Relaxed surfaces of Ga2Ni2Ge (P3m1)

Miller indices refer to the conventional cell with roughly a = 4.0 Å, c = 4.9 Å. A slab's termination, or an adsorbate's site, needn't be the most stable one. Unless it was free, the lattice is the bulk crystal's, which may come from another functional.

A (11-20) slab (8 Ga, 4 Ge and 8 Ni atoms), relaxed in RPBE:
20
Lattice="4.8899 0 0 0 7.2283 0 0 0 20.2399" pbc="T T F"
Ge 1.732 2.489 6.865
Ga 3.168 4.818 6.882
Ga 0.041 7.208 6.874
Ni 4.215 2.378 7.04
Ni 0.709 4.827 7.111
Ga 3.125 1.212 8.994
Ge 1.755 6.014 9.046
Ni 0.703 1.164 9.134
Ga 4.846 3.601 9.064
Ni 4.185 6.046 9.148
Ni 4.185 2.431 11.092
Ni 0.703 4.778 11.106
Ge 1.755 2.4 11.194
Ga 3.125 4.826 11.246
Ga 4.846 7.215 11.176
Ni 0.709 1.213 13.129
Ni 4.215 5.992 13.2
Ga 3.168 1.204 13.358
Ga 0.041 3.594 13.366
Ge 1.732 6.103 13.375
